Relaxed surfaces of K2P3S6Nb6 (P-62m)

Miller indices refer to the conventional cell with roughly a = 5.9 Å, c = 11.4 Å. A slab's termination, or an adsorbate's site, needn't be the most stable one. Unless it was free, the lattice is the bulk crystal's, which may come from another functional.

A (0001) slab with H added as an adsorbate (HK2Nb6P3S6), relaxed in r2SCAN with the first 13 atoms held:
18
Lattice="5.8388 0 0 -2.9194 5.0566 0 0 0 26.851" pbc="T T F"
K 2.919 1.686 6.78
S -0.946 1.685 8.969
S 1.933 3.395 8.969
S -0.987 5.033 8.969
Nb 0 0 10.536
Nb 2.919 1.686 10.527
Nb 0 3.371 10.535
P 1.949 0 12.176
P -0.974 1.688 12.176
P 1.945 3.369 12.176
Nb 0 0 13.815
Nb 2.919 1.686 13.816
Nb 0 3.371 13.824
S 1.924 0.013 15.38
S 4.871 1.675 15.381
S 1.893 3.504 15.506
H 2.593 2.288 15.74
K -0.238 3.384 17.715

A (0001) slab with H added as an adsorbate (HK2Nb6P3S6), relaxed in r2SCAN with the first 13 atoms held:
18
Lattice="5.8388 0 0 -2.9194 5.0566 0 0 0 26.851" pbc="T T F"
K 2.919 1.686 6.78
S -0.946 1.685 8.969
S 1.933 3.395 8.969
S -0.987 5.033 8.969
Nb 0 0 10.536
Nb 2.919 1.686 10.527
Nb 0 3.371 10.535
P 1.949 0 12.176
P -0.974 1.688 12.176
P 1.945 3.369 12.176
Nb 0 0 13.815
Nb 2.919 1.686 13.816
Nb 0 3.371 13.824
S 1.975 3.371 15.325
S 1.931 0.024 15.38
S 4.851 1.661 15.38
H 2.199 3.373 16.678
K -0.383 3.371 17.717
